Relaxed point defects in WCrCo2B2 (Pmn21)

Each is one defect in a periodic cell, named by the atoms that it adds and removes. Nearby atoms may have rearranged, and its site needn't be the most stable one. Unless it was free, the lattice is the bulk crystal's, which may come from another functional.

Cu in place of one W atom (B32Co32Cr16CuW15, net moment 1.8 μB), relaxed in r2SCAN:
96
Lattice="-6.5004 5.547 6.4262 -6.5004 5.547 -6.4262 -6.5004 -5.547 -6.4262" pbc="T T T"
Cr -13.001 1.526 -10.771
B -11.375 -0.095 -10.449
Co -9.752 -0.589 -9.251
B -16.224 2.924 -8.869
B -9.778 2.924 -8.869
B -9.755 -2.634 -8.825
B -13.001 2.901 -8.839
W -11.379 1.248 -8.517
Cr -8.116 -1.543 -7.569
Cr -14.605 3.996 -7.554
Cr -11.397 3.996 -7.554
Cr -8.13 4.003 -7.558
B -13.001 0.088 -7.232
B -9.757 0.088 -7.23
Co -13.001 2.21 -6.794
Co -9.742 2.199 -6.799
Co -11.38 0.595 -6.036
Co -8.115 0.559 -6.036
B -8.121 -2.912 -5.592
B -14.627 2.63 -5.61
B -11.375 2.63 -5.61
B -8.119 2.625 -5.615
Cu -6.5 -1.246 -5.37
W -9.783 -1.251 -5.294
W -16.252 4.293 -5.303
W -13.001 4.299 -5.299
W -9.75 4.293 -5.303
W -6.5 4.294 -5.306
Cr -6.5 1.571 -4.35
Cr -16.253 7.085 -4.352
Cr -9.749 7.085 -4.352
Cr -9.747 1.543 -4.346
Cr -13.001 1.554 -4.345
Cr -13.001 7.093 -4.339
B -11.379 -0.09 -4.015
B -8.14 -0.102 -4.04
B -4.861 -0.102 -4.04
B -14.626 5.453 -4.02
B -11.376 5.453 -4.02
B -8.126 5.452 -4.023
Co -8.094 -2.195 -3.619
Co -4.907 -2.195 -3.619
Co -14.627 3.339 -3.576
Co -11.374 3.339 -3.576
Co -8.129 3.339 -3.584
Co -4.872 3.339 -3.584
Co -6.5 -0.578 -2.883
Co -9.744 -0.581 -2.825
Co -3.257 -0.581 -2.825
Co -13.001 4.964 -2.809
Co -9.749 4.958 -2.825
Co -6.5 4.957 -2.828
B -13.001 2.922 -2.399
B -9.746 2.913 -2.399
B -6.5 2.917 -2.403
B -13.001 8.464 -2.4
W -11.384 1.249 -2.088
W -8.119 1.25 -2.092
W -4.882 1.25 -2.092
W -14.636 6.803 -2.097
W -11.366 6.803 -2.097
W -8.122 6.795 -2.091
Cr -11.385 4.004 -1.142
Cr -8.123 4.001 -1.13
Cr -4.878 4.001 -1.13
Cr -11.371 9.55 -1.132
B -13.001 0.086 -0.803
B -9.751 0.089 -0.812
B -6.5 0.104 -0.793
B -3.25 0.089 -0.812
B -9.744 5.635 -0.804
B -13.001 5.677 -0.795
Co -13.001 2.229 -0.352
Co -9.761 2.217 -0.366
Co -6.5 2.206 -0.371
Co -3.24 2.217 -0.366
Co -13.001 7.748 -0.383
Co -9.759 7.746 -0.373
Co -11.374 0.592 0.385
Co -8.132 0.588 0.383
Co -4.869 0.588 0.383
Co -1.627 0.592 0.385
Co -11.386 6.106 0.391
Co -8.121 6.142 0.39
B -11.38 2.635 0.835
B -8.121 2.627 0.811
B -4.879 2.627 0.811
B -11.382 8.172 0.811
W -9.718 4.296 1.133
W -6.5 4.293 1.124
Cr -9.754 7.09 2.08
B -8.122 5.457 2.412
Co -8.125 3.339 2.847
Co -4.876 3.339 2.847
Co -6.5 4.959 3.6
W -8.117 6.796 4.338

Cu in place of one Cr atom (B32Co32Cr15CuW16, net moment 1.5 μB), relaxed in r2SCAN:
96
Lattice="-6.5004 5.547 6.4262 -6.5004 5.547 -6.4262 -6.5004 -5.547 -6.4262" pbc="T T T"
Cu -12.998 1.52 -10.763
B -11.357 -0.123 -10.436
Co -9.738 -0.591 -9.251
B -9.75 -2.633 -8.83
B -16.248 2.914 -8.837
B -9.748 2.914 -8.837
B -12.998 2.97 -8.727
W -11.358 1.256 -8.505
Cr -8.114 -1.55 -7.568
Cr -8.123 4 -7.563
Cr -14.631 4.008 -7.545
Cr -11.366 4.009 -7.545
B -12.998 0.095 -7.234
B -9.742 0.091 -7.235
Co -12.998 2.206 -6.791
Co -9.741 2.21 -6.797
Co -11.369 0.59 -6.046
Co -8.116 0.586 -6.041
B -8.14 -2.896 -5.644
B -14.626 2.629 -5.617
B -11.371 2.629 -5.617
B -8.118 2.635 -5.609
W -9.745 -1.25 -5.302
W -6.497 -1.242 -5.308
W -16.247 4.295 -5.301
W -12.998 4.297 -5.307
W -9.749 4.295 -5.3
W -6.498 4.305 -5.312
Cr -12.999 1.549 -4.35
Cr -9.745 1.547 -4.347
Cr -6.497 1.554 -4.342
Cr -16.241 7.095 -4.35
Cr -12.997 7.101 -4.346
Cr -9.755 7.095 -4.35
B -11.369 -0.094 -4.023
B -8.112 -0.075 -4.024
B -4.883 -0.075 -4.024
B -8.14 5.426 -4.009
B -14.619 5.46 -4.022
B -11.377 5.46 -4.022
Co -8.088 -2.229 -3.585
Co -4.908 -2.23 -3.585
Co -14.623 3.336 -3.586
Co -11.373 3.335 -3.586
Co -8.123 3.345 -3.578
Co -4.873 3.346 -3.578
Co -9.726 -0.596 -2.833
Co -6.498 -0.59 -2.812
Co -3.27 -0.597 -2.834
Co -12.998 4.958 -2.833
Co -9.759 4.954 -2.824
Co -6.498 4.981 -2.835
B -12.998 2.907 -2.405
B -9.746 2.914 -2.404
B -6.498 2.921 -2.408
B -12.998 8.463 -2.414
W -11.367 1.246 -2.1
W -8.118 1.257 -2.09
W -4.877 1.257 -2.09
W -14.621 6.802 -2.095
W -11.375 6.802 -2.095
W -8.138 6.802 -2.079
Cr -11.382 3.998 -1.142
Cr -8.124 4.004 -1.128
Cr -4.871 4.004 -1.128
Cr -11.373 9.546 -1.138
B -12.997 0.089 -0.828
B -9.745 0.101 -0.8
B -6.497 0.097 -0.803
B -3.25 0.101 -0.8
B -12.998 5.643 -0.818
B -9.754 5.638 -0.809
Co -13 2.213 -0.359
Co -9.746 2.208 -0.375
Co -6.497 2.214 -0.371
Co -3.249 2.208 -0.375
Co -12.998 7.762 -0.372
Co -9.755 7.756 -0.371
Co -11.372 0.585 0.379
Co -8.121 0.592 0.388
Co -4.874 0.591 0.389
Co -1.622 0.585 0.378
Co -11.38 6.133 0.386
Co -8.127 6.136 0.381
B -8.123 2.637 0.806
B -4.872 2.637 0.807
B -11.356 2.651 0.779
B -11.377 8.183 0.817
W -9.751 4.296 1.124
W -6.497 4.298 1.118
Cr -9.751 7.095 2.08
B -8.128 5.453 2.403
Co -8.127 3.342 2.838
Co -4.869 3.343 2.839
Co -6.498 4.958 3.591
W -8.129 6.793 4.325

Cu in place of one Co atom (B32Co31Cr16CuW16, net moment 0.2 μB), relaxed in r2SCAN:
96
Lattice="-6.5004 5.547 6.4262 -6.5004 5.547 -6.4262 -6.5004 -5.547 -6.4262" pbc="T T T"
Cr -13.001 1.547 -10.785
B -11.376 -0.093 -10.455
Co -9.752 -0.588 -9.254
B -13.001 2.907 -8.909
B -9.754 -2.633 -8.829
B -16.254 2.912 -8.834
B -9.748 2.912 -8.834
W -11.361 1.236 -8.54
Cr -8.129 -1.545 -7.556
Cr -14.635 4.014 -7.577
Cr -11.366 4.014 -7.577
Cr -8.13 3.996 -7.56
B -13.001 0.041 -7.268
B -9.754 0.092 -7.235
Cu -13.001 2.227 -6.8
Co -9.773 2.21 -6.796
Co -11.387 0.588 -6.042
Co -8.134 0.592 -6.041
B -8.129 -2.912 -5.62
B -14.641 2.635 -5.56
B -11.36 2.635 -5.56
B -8.132 2.632 -5.624
W -9.759 -1.248 -5.307
W -6.5 -1.249 -5.304
W -16.25 4.297 -5.3
W -13.001 4.313 -5.278
W -9.752 4.297 -5.3
W -6.5 4.291 -5.311
Cr -6.5 1.548 -4.35
Cr -9.753 1.545 -4.345
Cr -13.001 1.558 -4.309
Cr -16.252 7.095 -4.347
Cr -13.001 7.094 -4.345
Cr -9.75 7.095 -4.347
B -11.382 -0.092 -4.019
B -8.129 -0.087 -4.024
B -4.871 -0.087 -4.024
B -14.626 5.46 -4.017
B -11.376 5.46 -4.017
B -8.125 5.454 -4.029
Co -8.138 -2.204 -3.591
Co -4.863 -2.204 -3.591
Co -14.629 3.342 -3.567
Co -11.373 3.342 -3.567
Co -8.125 3.337 -3.588
Co -4.875 3.337 -3.588
Co -9.754 -0.588 -2.828
Co -6.5 -0.587 -2.833
Co -3.247 -0.588 -2.828
Co -13.001 4.962 -2.818
Co -9.749 4.958 -2.827
Co -6.5 4.952 -2.843
B -13.001 2.925 -2.392
B -9.748 2.914 -2.403
B -6.5 2.911 -2.408
B -13.001 8.462 -2.4
W -11.378 1.252 -2.09
W -8.125 1.251 -2.093
W -4.876 1.251 -2.093
W -14.629 6.801 -2.087
W -11.372 6.801 -2.087
W -8.14 6.783 -2.114
Cr -11.372 4.002 -1.13
Cr -8.126 3.995 -1.137
Cr -4.875 3.995 -1.137
Cr -11.371 9.543 -1.134
B -13.001 0.088 -0.81
B -9.751 0.091 -0.809
B -6.5 0.082 -0.806
B -3.25 0.091 -0.809
B -13.001 5.641 -0.801
B -9.747 5.639 -0.809
Co -13.001 2.21 -0.37
Co -9.751 2.207 -0.373
Co -6.5 2.202 -0.371
Co -3.25 2.207 -0.373
Co -13.001 7.754 -0.37
Co -9.728 7.757 -0.37
Co -11.376 0.588 0.384
Co -8.127 0.589 0.383
Co -4.873 0.589 0.383
Co -1.625 0.588 0.384
Co -11.367 6.139 0.385
Co -8.114 6.135 0.384
B -11.372 2.635 0.806
B -8.125 2.63 0.809
B -4.876 2.63 0.809
B -11.369 8.179 0.802
W -9.742 4.299 1.119
W -6.5 4.293 1.115
Cr -9.748 7.092 2.081
B -8.119 5.455 2.407
Co -8.122 3.338 2.842
Co -4.878 3.338 2.842
Co -6.5 4.955 3.601
W -8.123 6.799 4.336

Cu in place of one B atom (B31Co32Cr16CuW16, net moment 1.1 μB), relaxed in r2SCAN:
96
Lattice="-6.5004 5.547 6.4262 -6.5004 5.547 -6.4262 -6.5004 -5.547 -6.4262" pbc="T T T"
Cr -13.001 1.556 -10.787
B -11.354 -0.089 -10.471
Co -9.741 -0.59 -9.256
B -9.738 -2.648 -8.855
B -16.253 2.927 -8.827
B -13.001 2.907 -8.823
B -9.749 2.927 -8.827
W -11.325 1.27 -8.54
Cr -8.133 -1.55 -7.558
Cr -14.622 4.007 -7.562
Cr -11.379 4.007 -7.562
Cr -8.132 4.003 -7.563
B -9.735 0.09 -7.236
Co -9.737 2.22 -6.803
Co -13.001 2.263 -6.787
Co -11.286 0.615 -5.97
Co -8.119 0.589 -6.043
B -8.123 -2.914 -5.618
B -14.638 2.641 -5.598
B -11.364 2.641 -5.598
B -8.122 2.633 -5.62
W -9.741 -1.254 -5.294
W -6.5 -1.245 -5.311
W -16.251 4.297 -5.306
W -13.001 4.306 -5.296
W -9.751 4.297 -5.306
W -6.5 4.292 -5.342
Cr -13.001 1.541 -4.348
Cr -9.732 1.551 -4.333
Cr -6.5 1.553 -4.347
Cr -16.253 7.097 -4.349
Cr -13.001 7.087 -4.341
Cr -9.748 7.097 -4.349
B -11.363 -0.089 -3.998
B -8.121 -0.085 -4.025
B -4.88 -0.085 -4.025
B -14.625 5.46 -4.022
B -11.376 5.46 -4.022
B -8.148 5.458 -4.045
Co -8.115 -2.204 -3.586
Co -4.886 -2.204 -3.586
Co -14.617 3.341 -3.583
Co -11.384 3.341 -3.583
Co -8.131 3.333 -3.6
Co -4.869 3.333 -3.6
Co -6.5 4.952 -2.983
Co -9.74 -0.588 -2.823
Co -6.5 -0.581 -2.831
Co -3.261 -0.588 -2.823
Co -13.001 4.962 -2.823
Co -9.76 4.957 -2.83
B -13.001 2.917 -2.399
B -9.763 2.899 -2.429
B -6.5 2.932 -2.404
B -13.001 8.465 -2.402
W -11.373 1.251 -2.089
W -8.121 1.25 -2.092
W -4.879 1.25 -2.092
W -14.628 6.8 -2.094
W -11.374 6.8 -2.094
W -8.176 6.817 -2.114
Cr -8.23 3.929 -1.146
Cr -4.771 3.929 -1.146
Cr -11.368 3.996 -1.132
Cr -11.369 9.55 -1.136
B -13.001 0.103 -0.814
B -9.748 0.089 -0.809
B -6.5 0.103 -0.81
B -3.253 0.089 -0.809
Cu -6.5 5.531 -0.833
B -13.001 5.637 -0.816
B -9.767 5.637 -0.81
Co -13.001 2.213 -0.374
Co -9.764 2.191 -0.372
Co -6.5 2.234 -0.363
Co -3.237 2.191 -0.372
Co -13.001 7.754 -0.38
Co -9.764 7.766 -0.376
Co -11.378 0.587 0.38
Co -8.12 0.592 0.386
Co -4.88 0.592 0.386
Co -1.623 0.587 0.38
Co -11.382 6.136 0.383
Co -8.216 6.162 0.456
B -11.378 2.633 0.808
B -8.138 2.628 0.822
B -4.863 2.628 0.822
B -11.38 8.18 0.806
W -9.76 4.293 1.132
W -6.5 4.262 1.206
Cr -9.77 7.098 2.093
B -8.138 5.458 2.428
Co -8.132 3.34 2.852
Co -4.869 3.34 2.852
Co -6.5 4.961 3.612
W -8.128 6.798 4.337
